Relaxed structures: Au(001) on SrHfO3(001) (orthorhombic perovskite structure)

The metal film is strained to fit the substrate, and the learned potential PET-MAD placed it. DFT then relaxed the substrate's upper half and the film's two nearest planes, with the rest of the film rigid.

The strained film alone (24 Au atoms), relaxed in r2SCAN+rVV10:
24
Lattice="5.781 0 0 0 8.1393 0 0 0 30.3766" pbc="T T F"
Au 1.106 4.615 18.088
Au 3.996 4.627 18.084
Au 1.109 7.529 18.088
Au 3.999 7.522 18.083
Au 2.55 2.003 18.459
Au 5.437 2.003 18.462
Au 2.546 6.071 20.163
Au 5.441 6.072 20.161
Au 1.101 0.568 20.58
Au 3.992 0.564 20.577
Au 1.101 3.436 20.58
Au 3.992 3.44 20.578
Au 2.547 2.002 22.687
Au 5.437 2.002 22.687
Au 2.547 4.715 22.687
Au 5.437 4.715 22.687
Au 2.547 7.428 22.687
Au 5.437 7.428 22.687
Au 1.102 0.645 24.737
Au 3.992 0.645 24.737
Au 1.102 3.358 24.737
Au 3.992 3.358 24.737
Au 1.102 6.071 24.737
Au 3.992 6.071 24.737

The substrate's slab alone (8 Hf, 24 O and 8 Sr atoms), relaxed in r2SCAN+rVV10:
40
Lattice="5.781 0 0 0 8.1393 0 0 0 30.3766" pbc="T T F"
O 3.882 4.115 5.5
O 3.882 8.093 5.5
O 0.201 2.034 6.038
Sr 2.749 2.035 6.189
Sr 2.731 6.104 6.349
Hf 5.54 0.048 6.476
Hf 5.539 4.021 6.476
O 0.145 6.104 6.472
O 1.655 0.17 7.608
O 1.655 3.899 7.608
O 4.643 0.25 8.194
O 4.643 3.819 8.194
O 3.046 6.104 8.876
Sr 0.161 2.034 9.342
Hf 2.835 4.086 9.261
Sr 5.63 6.104 9.323
Hf 2.835 8.123 9.261
O 2.79 2.035 9.633
O 1.257 4.371 10.546
O 1.257 7.838 10.546
O 4.138 4.354 10.942
O 4.138 7.855 10.942
O 5.692 2.035 11.835
Sr 3.054 2.035 12.122
Sr 2.739 6.104 12.148
Hf 5.729 4.083 12.213
Hf 5.729 8.126 12.213
O 0.154 6.104 12.589
O 1.761 0.246 13.274
O 1.761 3.824 13.274
O 4.559 0.173 13.871
O 4.559 3.896 13.871
Hf 2.656 0.048 14.993
Hf 2.656 4.021 14.993
O 3.042 6.104 14.992
Sr 5.629 6.104 15.121
Sr 5.644 2.035 15.298
O 3.095 2.035 15.433
O 1.001 4.117 15.972
O 1.001 8.092 15.972

The strained film alone (24 Au atoms), relaxed in r2SCAN+rVV10:
24
Lattice="5.781 0 0 0 8.1393 0 0 0 30.3766" pbc="T T F"
Au 2.531 1.804 17.561
Au 5.421 1.804 17.561
Au 2.531 4.517 17.561
Au 5.421 4.517 17.561
Au 2.531 7.23 17.561
Au 5.421 7.23 17.561
Au 1.087 0.448 19.713
Au 3.977 0.448 19.713
Au 1.087 3.161 19.713
Au 3.977 3.161 19.713
Au 1.087 5.874 19.713
Au 3.977 5.874 19.713
Au 2.535 1.809 21.884
Au 5.425 1.809 21.884
Au 2.535 4.522 21.884
Au 5.425 4.522 21.884
Au 2.535 7.235 21.884
Au 5.425 7.235 21.884
Au 1.089 0.452 23.934
Au 3.98 0.452 23.934
Au 1.089 3.166 23.934
Au 3.98 3.166 23.934
Au 1.089 5.879 23.934
Au 3.98 5.879 23.934
